Relaxed crystal structures

YSiTe3 (P-31m), relaxed in r2SCAN+rVV10:
{"group": "P-31m", "cell": {"a": 7.259, "c": 7.306}, "sites": [["Y", "2c", "1/3", "2/3", 0], ["Si", "2e", 0, 0, 0.1577], ["Te", "6k", 0.3306, 0, 0.2648]]}
